Relaxed point defects in ZrCaCu2O4 (P2/c)

Each is one defect in a periodic cell, named by the atoms that it adds and removes. Nearby atoms may have rearranged, and its site needn't be the most stable one. Unless it was free, the lattice is the bulk crystal's, which may come from another functional.

O in place of one Ca atom (Ca7Cu16O33Zr8, charge -2), loosely relaxed in r2SCAN:
64
Lattice="4.17 -6.8966 5.5002 4.17 6.8966 5.5002 -3.766 0 11.0459" pbc="T T T"
O -0.075 0.709 3.473
Cu 1.555 -2.317 4.036
Cu 1.621 0.706 4.133
O 3.455 4.503 4.578
O 3.328 0.787 4.759
O -1.044 -0.684 6.205
Cu 0.715 2.403 6.817
Zr 3.814 -5.96 6.869
Cu 0.637 -0.598 6.901
Zr 3.711 0.837 6.859
Ca 3.747 4.304 6.879
O 3.096 -4.018 7.229
O 2.453 2.444 7.283
O 2.025 -5.03 7.628
O 2.31 -0.553 7.59
O -1.979 0.783 8.98
O 4.079 0.782 8.971
O 3.965 4.516 9.192
O 4.115 -2.27 9.49
Ca 2.912 -4.184 9.584
Zr 2.768 -0.862 9.592
Cu 5.769 0.703 9.648
Ca 2.672 2.63 9.564
Zr 2.687 6.065 9.586
Cu -0.243 -2.292 9.655
Cu -0.299 0.71 9.691
Cu 5.856 -2.323 9.795
O 1.494 -2.396 10.096
O 1.434 4.536 10.115
O 7.467 0.728 10.3
O 1.42 0.751 10.295
O -2.896 -0.754 11.762
O 3.13 -0.635 11.757
O 2.985 2.5 11.798
O 3.128 -4.447 11.905
Cu -1.018 2.207 12.313
Zr 1.845 -5.956 12.389
Ca 1.853 -2.545 12.386
Cu -1.173 -0.664 12.367
Cu 4.852 -0.674 12.387
Zr 1.771 0.91 12.378
Cu 4.621 2.175 12.376
Ca 1.816 4.368 12.39
O 0.568 -4.439 12.872
O 6.577 -0.784 13.007
O 0.523 -0.684 13.038
O 0.613 2.502 12.984
O 2.217 0.75 14.46
O 2.144 -2.394 14.678
O 2.196 4.556 14.672
Cu 3.875 -2.303 15.138
Cu 3.914 0.694 15.123
Ca 0.766 -4.201 15.214
Zr 0.874 -0.868 15.209
Ca 0.98 2.624 15.221
Zr 0.911 6.072 15.175
O -0.462 -2.293 15.389
O 5.607 0.787 15.808
O 1.508 -4.815 17.211
O 1.344 -0.564 17.199
O 1.243 2.421 17.498
Cu 3.02 -0.587 17.862
Cu 2.987 2.382 17.942
O 4.692 -0.676 18.574

O in place of one Ca atom (Ca7Cu16O33Zr8, charge -4), loosely relaxed in r2SCAN:
64
Lattice="4.17 -6.8966 5.5002 4.17 6.8966 5.5002 -3.766 0 11.0459" pbc="T T T"
O -0.082 0.686 3.426
Cu 1.581 -2.382 3.966
Cu 1.601 0.674 4.102
O 3.382 4.486 4.46
O 3.307 0.737 4.699
O -1.089 -0.727 6.168
Cu 0.691 2.328 6.743
Zr 3.627 -5.995 6.818
Zr 3.61 0.767 6.819
Ca 3.672 4.264 6.812
Cu 0.58 -0.572 6.92
O 2.431 2.415 7.28
O 2.287 -4.699 7.386
O 2.246 -0.512 7.62
O 4.155 -2.329 8.568
O -2.078 0.735 8.889
O 4.121 0.745 8.911
O 3.986 4.46 9.122
Ca 3.061 -4.147 9.522
Cu -0.183 -2.3 9.584
Zr 3.113 -1.086 9.578
Cu -0.375 0.74 9.555
Cu 5.79 0.688 9.593
Ca 2.724 2.544 9.566
Zr 2.732 6.026 9.582
O 1.558 -2.39 10.035
O 1.47 4.478 10.086
Cu 5.72 -2.468 10.159
O 7.49 0.701 10.209
O 1.299 0.854 10.217
O 4.1 -2.534 11.065
O -2.943 -0.809 11.713
O 3.092 -0.397 11.713
O 3.071 -4.745 11.908
O 3.02 2.444 11.854
Zr 1.633 0.906 12.228
Zr 1.629 -6.008 12.264
Ca 2.126 -2.583 12.292
Cu -1.223 -0.738 12.334
Cu 4.843 -0.72 12.267
Cu -1.195 2.328 12.331
Cu 4.734 2.269 12.404
Ca 1.867 4.312 12.37
O 0.515 -4.389 12.81
O 0.499 2.547 12.895
O 6.549 -0.796 13.006
O 0.491 -0.747 12.969
O 2.126 0.751 14.386
O 2.18 -2.425 14.634
O 2.22 4.498 14.668
Cu 3.846 0.687 14.995
Cu 3.899 -2.351 15.147
Zr 0.885 -0.899 15.119
Ca 0.912 2.587 15.149
Zr 0.904 5.995 15.139
Ca 0.82 -4.244 15.162
O -0.439 -2.357 15.347
O 5.541 0.698 15.675
O 1.33 -0.546 17.098
O 1.274 -4.722 17.339
O 1.182 2.398 17.426
Cu 2.988 -0.666 17.782
Cu 2.93 2.407 17.868
O 4.642 -0.798 18.523

O in place of one Ca atom (Ca7Cu16O33Zr8, charge -3, atomic moments summing to 1 μB), loosely relaxed in r2SCAN:
64
Lattice="4.17 -6.8966 5.5002 4.17 6.8966 5.5002 -3.766 0 11.0459" pbc="T T T"
O -0.112 0.705 3.431
Cu 1.599 -2.451 3.87
Cu 1.621 0.729 3.995
O 3.304 0.751 4.694
O -1.021 -0.74 6.223
Ca 3.515 4.266 6.748
Zr 3.657 -6.039 6.806
Zr 3.608 0.793 6.829
Cu 0.57 2.341 6.813
Cu 0.625 -0.669 7.055
O 2.315 2.393 7.245
O 2.223 -4.791 7.257
O 2.335 -0.592 7.666
O 4.031 -2.616 8.869
O -1.943 0.712 8.924
O 4.108 0.84 8.863
O 3.989 4.429 9.072
Ca 2.674 -4.273 9.43
Cu 5.785 -2.463 9.364
Cu -0.153 -2.264 9.526
Cu -0.199 0.628 9.498
Cu 5.865 0.732 9.455
Ca 2.691 2.55 9.541
Zr 2.786 5.993 9.6
Zr 3.147 -0.986 9.664
O 1.574 -2.35 10.062
O 1.469 4.484 10.089
O 1.466 0.681 10.239
O 7.567 0.705 10.18
O 5.089 -1.042 10.555
O -3.003 -0.86 11.716
O 3.006 -4.458 11.815
O 2.969 2.406 11.831
O 2.954 -0.751 11.881
Zr 1.799 -6.009 12.338
Ca 1.65 -2.603 12.337
Zr 1.679 0.848 12.301
Cu 4.668 2.213 12.367
Ca 1.795 4.29 12.361
Cu -1.344 -0.754 12.479
Cu 4.727 -0.708 12.475
Cu -1.236 2.336 12.513
O 0.473 -4.556 12.875
O 0.508 2.457 12.936
O 0.386 -0.697 13.047
O 6.502 -0.79 13.078
O 2.181 0.692 14.406
O 2.166 -2.418 14.625
O 2.248 4.521 14.636
Cu 3.925 0.587 14.96
Cu 3.917 -2.328 15.053
Zr 0.894 5.998 15.12
Ca 0.85 -4.265 15.217
Zr 0.857 -0.911 15.18
Ca 1.016 2.572 15.183
O -0.435 -2.393 15.34
O -0.369 4.43 15.434
O 5.582 0.677 15.753
O 1.3 -0.578 17.163
O 1.266 -4.697 17.411
O 1.126 2.43 17.466
Cu 2.951 -0.644 17.9
Cu 2.847 2.329 18.045
O 4.669 -0.744 18.519

O in place of one Cu atom (Ca8Cu15O33Zr8, charge +1), loosely relaxed in r2SCAN:
64
Lattice="4.17 -6.8966 5.5002 4.17 6.8966 5.5002 -3.766 0 11.0459" pbc="T T T"
O -0.065 0.687 3.45
Cu 1.623 -2.265 4.136
Cu 1.645 0.558 4.077
O 3.355 -2.404 4.629
O 3.326 0.703 4.779
O -1.048 -0.738 6.223
Zr 3.665 -6.042 6.865
Ca 3.797 -2.604 6.908
Cu 0.658 -0.701 6.876
Zr 3.696 0.865 6.864
Ca 3.609 4.29 6.85
Cu 0.67 2.274 7.023
O 2.465 -4.452 7.419
O 2.42 2.356 7.42
O 2.369 -0.772 7.508
O 4.041 0.673 8.981
O -1.971 0.76 9.002
O 4.056 4.539 9.156
O 4.119 -2.204 9.256
Cu -0.176 -2.4 9.519
O 5.412 -1.666 9.553
Zr 2.544 -0.773 9.612
Cu 5.726 0.241 9.592
Cu -0.278 0.789 9.649
Zr 2.731 6.029 9.625
Ca 2.923 -4.316 9.699
Ca 2.866 2.629 9.679
O 1.552 -2.481 10.059
O 1.48 4.48 10.083
O 7.406 0.627 10.278
O 1.417 0.82 10.327
O 3.09 -0.709 11.688
O -2.922 -0.717 11.805
O 3.124 -4.503 11.986
O 3.137 2.415 11.983
Cu -1.207 2.25 12.339
Zr 1.819 -6.031 12.433
Ca 1.824 -2.612 12.397
Cu 4.768 -0.625 12.416
Ca 1.769 4.291 12.385
Cu -1.233 -0.669 12.488
Zr 1.864 0.889 12.467
Cu 4.873 2.391 12.498
O 0.522 -4.494 12.84
O 0.521 2.363 12.86
O 6.484 -0.704 13.042
O 0.502 -0.729 13.073
O 2.222 0.708 14.529
O 2.244 4.472 14.63
O 2.15 -2.439 14.699
Ca 0.805 -4.335 15.136
Cu 3.899 -2.351 15.149
Cu 3.942 0.701 15.144
Zr 0.882 -0.903 15.163
Ca 0.894 2.601 15.165
Zr 0.886 5.93 15.191
O -0.25 4.454 15.665
O 5.65 0.774 15.798
O 1.276 -0.725 17.255
O 1.208 -4.544 17.412
O 1.199 2.383 17.484
Cu 3 -0.652 17.86
Cu 2.947 2.313 17.905
O 4.676 -0.725 18.572

O in place of one Cu atom (Ca8Cu15O33Zr8, charge -1), loosely relaxed in r2SCAN:
64
Lattice="4.17 -6.8966 5.5002 4.17 6.8966 5.5002 -3.766 0 11.0459" pbc="T T T"
O -0.042 0.708 3.469
Cu 1.645 -2.348 4.025
Cu 1.679 0.625 4.077
O 3.39 -2.407 4.497
O 3.433 4.483 4.57
O 3.359 0.725 4.777
O -1.032 -0.727 6.234
Ca 3.553 -2.605 6.768
Ca 3.567 4.292 6.817
Zr 3.702 -6.011 6.874
Zr 3.669 0.854 6.88
Cu 0.646 -0.67 6.985
Cu 0.632 2.291 7.015
O 2.4 -4.519 7.399
O 2.397 2.367 7.387
O 2.384 -0.721 7.577
O 4.205 -2.441 8.864
O -1.936 0.717 8.962
O 4.132 0.719 8.975
O 4.054 4.5 9.125
Cu -0.168 -2.316 9.533
Cu -0.2 0.659 9.546
Cu 5.848 0.774 9.575
Zr 2.784 6.025 9.637
Ca 2.954 -4.263 9.695
Zr 2.943 -0.916 9.725
Ca 2.821 2.589 9.651
O 1.567 -2.392 10.062
O 1.511 4.487 10.099
O 4.357 -2.32 10.321
O 1.495 0.689 10.272
O 7.526 0.758 10.277
O -2.947 -0.733 11.785
O 3.082 -0.664 11.872
O 3.076 2.4 11.95
O 3.073 -4.522 12
Zr 1.778 -6.03 12.405
Ca 1.804 -2.603 12.372
Zr 1.74 0.892 12.371
Cu -1.23 2.35 12.418
Ca 1.811 4.304 12.401
Cu -1.259 -0.67 12.484
Cu 4.81 2.337 12.481
Cu 4.773 -0.652 12.57
O 0.511 -4.491 12.881
O 0.507 2.444 12.897
O 0.47 -0.721 13.069
O 6.534 -0.699 13.06
O 2.206 0.735 14.478
O 2.195 -2.396 14.655
O 2.234 4.52 14.658
Cu 3.948 -2.32 15.085
Cu 3.946 0.682 15.072
Ca 0.959 -4.314 15.152
Zr 0.934 -0.867 15.151
Ca 0.923 2.632 15.183
Zr 0.827 5.95 15.172
O 5.647 0.757 15.774
O 1.234 -0.758 17.244
O 1.191 -4.467 17.449
O 1.181 2.398 17.495
Cu 2.949 -0.683 17.881
Cu 2.916 2.34 17.999
O 4.644 -0.737 18.554

O in place of one Cu atom (Ca8Cu15O33Zr8, charge -3), loosely relaxed in r2SCAN:
64
Lattice="4.17 -6.8966 5.5002 4.17 6.8966 5.5002 -3.766 0 11.0459" pbc="T T T"
O -0.065 0.842 3.406
Cu 1.721 -2.588 3.822
O 3.517 0.773 4.751
O 0.911 -1.145 5.207
O -1.225 -0.67 6.54
Ca 3.465 -2.563 6.757
Zr 3.679 0.894 6.782
Ca 3.48 4.31 6.752
Zr 3.685 -6.009 6.954
Cu 0.565 2.3 6.978
Cu 0.558 -0.643 7.156
O 2.35 -4.469 7.339
O 2.333 2.342 7.289
O 2.377 -0.652 7.594
O 4.098 4.282 8.854
O -1.977 0.749 8.977
O 4.117 0.761 8.954
O 4.036 -2.372 9.067
Cu 5.813 -2.286 9.401
Cu -0.197 0.572 9.459
Cu 5.845 0.811 9.546
Ca 2.809 -4.294 9.625
Cu -0.217 -2.218 9.568
Zr 2.79 -0.834 9.601
Ca 2.765 2.638 9.575
Zr 3.372 6.008 9.839
O 1.515 -2.375 10.13
O 1.689 4.599 10.106
O 1.455 0.753 10.289
O 7.541 0.797 10.251
O -2.931 -0.729 11.747
O 3.169 -0.677 11.739
O 3.023 -4.461 11.936
O 3.04 2.472 11.908
Zr 1.673 -5.982 12.334
Ca 1.841 -2.556 12.422
Cu -1.221 -0.794 12.404
Zr 1.814 0.912 12.376
Cu 4.77 2.391 12.417
Ca 1.682 4.354 12.361
Cu 4.85 -0.623 12.502
Cu -1.259 2.461 12.48
O 0.5 2.399 12.893
O 0.489 -4.382 12.957
O 0.501 -0.702 13.036
O 6.597 -0.689 13.009
O 2.291 0.739 14.431
O 2.331 -2.289 14.692
O 2.186 4.553 14.656
Cu 4.049 0.636 14.988
Cu 4.124 -2.226 15.054
Zr 0.877 -0.835 15.15
Ca 1.056 -4.247 15.203
Ca 0.987 2.622 15.164
Zr 0.904 6.09 15.165
O -0.306 -2.429 15.48
O -0.394 4.513 15.488
O 5.693 0.746 15.786
O 1.185 -0.81 17.284
O 1.175 -4.396 17.492
O 1.175 2.467 17.467
Cu 2.823 -0.742 18.066
Cu 2.857 2.588 18.172
O 4.55 -0.659 18.603

O in place of one Cu atom (Ca8Cu15O33Zr8, charge -2, atomic moments summing to 1 μB), loosely relaxed in r2SCAN:
64
Lattice="4.17 -6.8966 5.5002 4.17 6.8966 5.5002 -3.766 0 11.0459" pbc="T T T"
O -0.046 0.789 3.457
Cu 1.684 -2.469 3.871
O 3.484 0.765 4.761
O 0.854 -1.431 5.308
O -1.184 -0.608 6.48
Ca 3.44 4.318 6.725
Ca 3.443 -2.567 6.764
Zr 3.662 0.901 6.785
Zr 3.725 -6.015 6.975
Cu 0.54 2.349 6.965
Cu 0.581 -0.62 7.069
O 2.31 2.352 7.292
O 2.368 -4.507 7.351
O 2.364 -0.633 7.618
O 4.1 4.332 8.82
O -1.963 0.763 8.954
O 4.142 0.771 8.957
O 4.051 -2.391 9.051
Cu 5.821 -2.283 9.397
Cu -0.207 0.672 9.498
Ca 2.814 -4.296 9.629
Cu -0.199 -2.261 9.617
Zr 2.873 -0.836 9.636
Cu 5.86 0.757 9.587
Ca 2.777 2.641 9.57
Zr 3.272 5.992 9.809
O 1.543 -2.346 10.116
O 1.675 4.605 10.106
O 1.464 0.743 10.268
O 7.556 0.784 10.276
O -2.926 -0.742 11.746
O 3.18 -0.671 11.753
O 2.992 -4.456 11.939
O 3.062 2.447 11.894
Zr 1.631 -5.969 12.319
Ca 1.83 -2.542 12.421
Cu -1.205 -0.763 12.364
Zr 1.801 0.919 12.366
Cu 4.789 2.31 12.42
Cu -1.239 2.475 12.448
Ca 1.76 4.357 12.376
Cu 4.855 -0.609 12.53
O 0.519 2.433 12.869
O 0.458 -4.372 12.952
O 0.496 -0.692 13.036
O 6.598 -0.683 13.069
O 2.271 0.749 14.432
O 2.311 -2.291 14.701
O 2.215 4.554 14.671
Cu 4.018 0.625 15.009
Cu 4.096 -2.226 15.081
Ca 1.051 -4.244 15.209
Zr 0.887 -0.817 15.154
Ca 0.964 2.625 15.153
Zr 0.924 6.092 15.162
O -0.322 -2.412 15.476
O -0.382 4.53 15.469
O 5.68 0.73 15.768
O 1.18 -0.8 17.288
O 1.182 -4.397 17.502
O 1.152 2.478 17.46
Cu 2.844 -0.746 18.026
Cu 2.857 2.537 18.069
O 4.572 -0.673 18.588

O in place of one Zr atom (Ca8Cu16O33Zr7, charge -2), loosely relaxed in r2SCAN:
64
Lattice="4.17 -6.8966 5.5002 4.17 6.8966 5.5002 -3.766 0 11.0459" pbc="T T T"
O -0.074 0.637 3.914
Cu 1.625 -2.361 4.16
Cu 1.655 0.711 4.274
O 3.374 -2.361 4.614
O 3.362 4.448 4.565
O 3.402 0.744 4.779
O -1.082 -0.77 6.312
O 4.856 -4.394 6.518
O 3.656 -5.26 6.813
Ca 3.702 -2.427 6.887
Cu 0.625 -0.654 6.932
Zr 3.689 0.967 6.877
Cu 0.67 2.349 6.898
Ca 3.696 4.455 6.878
O 2.516 -4.352 7.297
O 2.42 2.464 7.342
O 2.352 -0.676 7.528
O 3.999 0.741 8.97
O -1.95 0.752 8.992
O 4.044 -2.347 9.156
O 4.061 4.461 9.185
Cu 5.761 0.682 9.401
Ca 2.915 -4.364 9.629
Cu -0.255 -2.367 9.614
Cu 5.804 -2.371 9.57
Zr 2.699 -0.882 9.628
Cu -0.239 0.687 9.588
Ca 2.754 2.635 9.637
Zr 2.771 6.05 9.583
O 1.493 -2.459 10.086
O 1.46 4.439 10.172
O 1.436 0.749 10.308
O -2.742 -0.903 11.61
O 3.073 -0.755 11.71
O 3.098 -4.496 11.938
O 3.161 2.327 11.952
Cu 4.97 2.232 12.211
Zr 1.814 -6.064 12.404
Ca 1.805 -2.651 12.408
Cu -1.143 -0.743 12.374
Zr 1.805 0.864 12.405
Ca 1.797 4.273 12.394
Cu 4.73 -0.772 12.473
Cu -1.38 2.122 12.712
O 0.529 -4.498 12.875
O 0.446 2.31 12.871
O 0.534 -0.75 13.099
O 6.354 -0.917 13.189
O 2.217 0.729 14.492
O 2.187 4.432 14.608
O 2.145 -2.47 14.723
Ca 0.74 -4.386 15.198
Cu 3.902 -2.359 15.162
Zr 0.944 -0.889 15.173
Cu 3.912 0.681 15.163
Ca 0.914 2.624 15.167
Zr 0.879 6.038 15.2
O 5.608 0.765 15.807
O 1.272 -0.676 17.274
O 1.208 2.454 17.463
Cu 2.989 -0.647 17.897
Cu 2.955 2.345 17.916
O 4.71 -0.765 18.473
O 3.718 0.618 20.83

O in place of one Zr atom (Ca8Cu16O33Zr7, charge -4), loosely relaxed in r2SCAN:
64
Lattice="4.17 -6.8966 5.5002 4.17 6.8966 5.5002 -3.766 0 11.0459" pbc="T T T"
O -0.099 0.599 3.878
Cu 1.57 -2.41 4.108
Cu 1.604 0.633 4.381
O 3.316 -2.379 4.532
O 3.344 4.385 4.58
O 3.377 0.711 4.797
O -1.074 -0.775 6.309
O 4.578 -4.639 6.482
Cu 0.649 2.286 6.83
Ca 3.561 -2.656 6.876
Cu 0.642 -0.706 6.9
Zr 3.692 0.88 6.896
Ca 3.668 4.383 6.884
O 2.39 2.406 7.299
O 2.349 -0.691 7.538
O 2.007 -3.906 7.682
O -1.98 0.684 8.997
O 3.973 0.727 8.991
O 4.035 -2.371 9.195
O 3.998 4.39 9.18
Cu 5.747 0.66 9.386
Ca 2.846 -4.396 9.579
Cu -0.272 -2.42 9.645
Cu 5.778 -2.426 9.622
Zr 2.669 -0.949 9.614
Cu -0.287 0.578 9.633
Ca 2.637 2.581 9.594
Zr 2.755 6.015 9.581
O 7.456 0.563 9.835
O 1.45 -2.436 10.205
O 1.45 4.427 10.215
O 1.387 0.667 10.322
O -2.744 -1.039 11.613
O 3.087 -0.79 11.71
O 3.025 2.283 11.808
O 3.062 -4.551 11.943
Cu -1.127 -0.9 12.346
Cu -0.913 2.886 12.271
Zr 1.777 -6.105 12.412
Ca 1.801 -2.687 12.425
Zr 1.819 0.795 12.419
Ca 1.892 4.244 12.422
Cu 4.74 -0.841 12.453
Cu 4.639 2.586 12.506
O 0.514 -4.539 12.904
O 0.601 2.316 12.974
O 0.515 -0.784 13.107
O 6.35 -0.988 13.188
O 2.199 0.676 14.516
O 2.18 -2.426 14.629
O 2.169 4.392 14.639
Zr 0.932 -0.961 15.211
Cu 3.886 0.617 15.187
Ca 0.926 2.574 15.21
Zr 0.849 5.991 15.223
Ca 0.753 -4.423 15.261
Cu 3.876 -2.379 15.273
O 5.575 0.693 15.835
O 1.711 -3.491 17.08
O 1.239 -0.694 17.29
O 1.194 2.411 17.506
Cu 2.979 -0.8 17.867
Cu 2.928 2.344 18.001
O 4.698 -0.828 18.486

O in place of one Zr atom (Ca8Cu16O33Zr7, charge -3, atomic moments summing to 0.9 μB), loosely relaxed in r2SCAN:
64
Lattice="4.17 -6.8966 5.5002 4.17 6.8966 5.5002 -3.766 0 11.0459" pbc="T T T"
O -0.076 0.596 3.9
Cu 1.577 -2.403 4.076
Cu 1.628 0.661 4.395
O 3.319 -2.355 4.522
O 3.359 4.387 4.55
O 3.403 0.717 4.785
O -1.087 -0.769 6.31
O 4.392 -4.679 6.488
Ca 3.515 -2.572 6.846
Cu 0.615 -0.619 6.918
Zr 3.677 0.901 6.875
Cu 0.645 2.292 6.857
Ca 3.647 4.392 6.868
O 2.386 2.414 7.318
O 2.059 -4.027 7.623
O 2.322 -0.676 7.559
O -1.991 0.702 8.99
O 3.983 0.731 8.982
O 4.047 -2.361 9.145
O 4.001 4.399 9.175
Cu 5.758 0.659 9.364
Cu 5.809 -2.408 9.528
Ca 2.925 -4.395 9.618
Zr 2.714 -0.926 9.638
Cu -0.29 0.624 9.599
Ca 2.663 2.587 9.603
Zr 2.758 6.021 9.585
Cu -0.252 -2.427 9.658
O 1.485 -2.455 10.152
O 1.458 4.42 10.214
O 1.381 0.682 10.316
O -2.736 -1.054 11.618
O 3.081 -0.772 11.724
O 3.05 2.282 11.851
O 3.062 -4.537 11.955
Zr 1.768 -6.093 12.403
Ca 1.796 -2.679 12.417
Cu -1.134 -0.963 12.376
Zr 1.763 0.787 12.406
Cu -0.989 2.866 12.38
Ca 1.884 4.258 12.418
Cu 4.725 -0.832 12.486
Cu 4.709 2.449 12.458
O 0.514 -4.526 12.89
O 0.602 2.345 12.963
O 0.514 -0.787 13.121
O 6.343 -0.977 13.195
O 2.212 0.676 14.494
O 2.197 4.403 14.634
O 2.177 -2.464 14.662
Ca 0.711 -4.415 15.236
Zr 0.964 -0.951 15.229
Cu 3.906 0.641 15.153
Ca 0.956 2.581 15.221
Zr 0.862 5.999 15.227
Cu 3.886 -2.423 15.262
O 5.588 0.716 15.818
O 1.612 -3.624 17.18
O 1.239 -0.714 17.308
O 1.195 2.416 17.512
Cu 2.966 -0.816 17.923
Cu 2.93 2.362 17.994
O 4.704 -0.831 18.487
O 3.696 0.562 20.867

Ca in place of one O atom (Ca9Cu16O31Zr8, charge +2), loosely relaxed in r2SCAN:
64
Lattice="4.17 -6.8966 5.5002 4.17 6.8966 5.5002 -3.766 0 11.0459" pbc="T T T"
O -0.157 0.685 3.399
Cu 1.561 0.654 4.036
Cu 1.608 -2.341 4.193
O 3.367 -2.395 4.594
O 3.227 4.532 4.649
O 3.254 0.715 4.731
O -1.012 -0.77 6.21
Zr 3.644 -6.028 6.807
Ca 3.777 -2.612 6.844
Zr 3.6 0.882 6.806
Cu 0.682 -0.834 6.935
Ca 4.043 4.3 6.934
Cu 0.6 1.598 7.178
O 2.416 -4.446 7.336
O 2.312 2.497 7.255
O 2.415 -0.815 7.571
O 4.019 0.807 8.905
O -1.965 0.715 9.002
O 4.036 4.505 9.211
Cu 5.542 -2.101 9.368
Cu -0.208 -2.344 9.485
Cu 5.752 0.594 9.498
Ca 2.746 -4.362 9.617
Cu -0.229 0.667 9.578
Ca 2.739 2.628 9.614
Zr 2.715 6.01 9.596
Zr 2.829 -0.785 9.667
O 1.586 -2.377 9.959
O 1.408 4.496 10.04
O 7.432 0.72 10.229
O 1.474 0.701 10.304
O -2.914 -0.672 11.708
O 3.211 -0.8 11.788
O 3.098 2.436 11.905
O 3.211 -4.407 11.967
Ca 5.002 -2.654 12.04
Ca 1.55 -2.588 12.303
Zr 1.904 -6.019 12.436
Cu -1.227 -0.554 12.403
Zr 1.836 0.893 12.428
Cu -1.229 2.306 12.386
Cu 4.837 2.448 12.394
Ca 1.759 4.304 12.375
Cu 4.743 0.005 12.672
O 0.531 -4.565 12.813
O 0.524 2.385 12.84
O 6.46 -0.85 12.961
O 0.473 -0.663 13.049
O 2.202 0.752 14.507
O 2.11 -2.404 14.575
O 2.149 4.505 14.695
Ca 0.852 -4.31 15.116
Cu 3.835 -2.363 15.084
Zr 0.873 -0.874 15.141
Cu 3.937 0.711 15.099
Ca 0.78 2.624 15.132
Zr 0.779 5.98 15.126
O 5.627 0.733 15.823
O 1.232 -0.679 17.228
O 1.194 -4.55 17.408
O 1.204 2.312 17.41
Cu 2.951 2.223 17.873
Cu 2.909 -0.656 17.985
O 4.662 -0.698 18.534

Ca in place of one O atom (Ca9Cu16O31Zr8, charge +4), loosely relaxed in r2SCAN:
64
Lattice="4.17 -6.8966 5.5002 4.17 6.8966 5.5002 -3.766 0 11.0459" pbc="T T T"
O -0.197 0.711 3.448
Cu 1.521 0.683 4.119
Cu 1.588 -2.335 4.238
O 3.336 -2.412 4.588
O 3.237 4.465 4.721
O 3.244 0.724 4.773
O -1.065 -0.762 6.213
Ca 3.606 -2.611 6.791
Zr 3.614 0.854 6.827
Zr 3.629 -6.021 6.86
Cu 0.614 -0.732 6.922
Ca 4.326 4.282 7.04
Cu 0.629 1.894 7.061
O 2.362 -4.469 7.334
O 2.4 2.528 7.256
O 2.341 -0.783 7.554
O -2.057 0.716 9.01
O 3.97 0.66 8.986
O 4.035 4.519 9.244
Ca 2.482 -4.465 9.602
Cu -0.221 -2.329 9.571
Zr 2.41 -0.585 9.649
Cu 5.69 0.668 9.612
Cu -0.346 0.763 9.588
Ca 2.774 2.672 9.633
Zr 2.672 5.981 9.609
O 1.593 -2.401 9.991
O 1.413 4.466 10.086
O 7.395 0.702 10.277
O 1.297 0.902 10.342
Ca 5.57 -2.554 11.55
O 3.136 -0.665 11.638
O -2.894 -0.622 11.73
O 3.163 -4.501 11.847
O 3.046 2.443 11.935
Zr 1.867 -6.034 12.421
Ca 1.778 -2.588 12.361
Cu -1.2 -0.553 12.393
Cu 4.78 2.393 12.408
Ca 1.762 4.314 12.409
Zr 1.798 0.943 12.498
Cu -1.294 2.418 12.496
Cu 4.676 -0.176 12.653
O 0.589 -4.504 12.805
O 6.462 -0.84 12.947
O 0.458 2.423 12.943
O 0.492 -0.693 13.029
O 2.157 0.734 14.529
O 2.107 -2.397 14.646
O 2.144 4.529 14.764
Ca 0.811 -4.296 15.12
Cu 3.849 -2.371 15.102
Zr 0.828 -0.898 15.129
Cu 3.867 0.607 15.117
Ca 0.922 2.585 15.233
Zr 0.822 6.036 15.164
O 5.527 0.638 15.851
O 1.188 -0.745 17.258
O 1.159 -4.489 17.462
O 1.275 2.233 17.491
Cu 2.883 -0.738 17.934
Cu 3.029 2.218 17.88
O 4.595 -0.732 18.575
Cu 2.867 -2.601 19.532

Ca in place of one O atom (Ca9Cu16O31Zr8, charge -2), loosely relaxed in r2SCAN:
64
Lattice="4.17 -6.8966 5.5002 4.17 6.8966 5.5002 -3.766 0 11.0459" pbc="T T T"
O -0.241 0.651 3.397
Cu 1.495 0.662 4.01
Cu 1.513 -2.291 4.223
O 3.283 -2.398 4.593
O 3.153 0.728 4.775
O 3.26 4.513 4.757
O -1.103 -0.849 6.138
Zr 3.613 -6.075 6.806
Ca 3.823 -2.647 6.824
Zr 3.578 0.868 6.832
Ca 4.162 4.302 7.006
O 2.412 2.625 7.147
Cu 0.537 -0.683 7.223
O 2.443 -4.464 7.319
Cu 0.695 1.704 7.338
O 2.536 -0.931 7.483
Cu 5.826 -2.258 8.923
O 3.881 0.819 8.942
O -2.092 0.738 9.149
Cu -0.126 0.533 9.247
O 3.935 4.558 9.248
Cu -0.251 -2.283 9.423
Cu 5.651 0.456 9.446
Ca 2.704 -4.364 9.608
Zr 2.427 -0.653 9.569
Ca 2.656 2.671 9.644
Zr 2.448 6.052 9.555
O 1.501 -2.441 9.962
O 1.318 4.443 10.087
O 7.324 0.685 10.244
O 1.377 0.781 10.568
O 3.258 -0.868 11.52
Ca 5.289 -2.615 11.576
O -2.854 -0.655 11.714
O 3.346 -4.289 11.862
O 3.099 2.521 11.909
Ca 1.755 -2.587 12.312
Cu -1.154 -0.566 12.391
Ca 1.689 4.294 12.366
Zr 2.184 -6.01 12.513
Cu -1.219 2.309 12.513
Zr 2.089 0.869 12.568
Cu 4.797 2.284 12.566
O 0.671 -4.545 12.823
O 6.576 -0.962 12.804
Cu 4.647 -0.267 12.938
O 0.563 2.342 12.941
O 0.562 -0.677 13.023
O 2.058 -2.372 14.633
O 2.043 0.803 14.71
O 2.106 4.507 14.69
Cu 3.864 -1.997 14.821
Cu 4.01 0.69 14.932
Ca 0.791 -4.306 15.111
Zr 0.813 -0.843 15.139
Zr 0.767 6.017 15.127
Ca 0.747 2.622 15.196
O 5.665 0.846 15.994
O 1.233 -0.657 17.204
O 1.223 -4.617 17.392
O 1.295 2.253 17.491
Cu 3.08 2.209 17.877
Cu 2.886 -0.685 18.051
O 4.66 -0.7 18.565
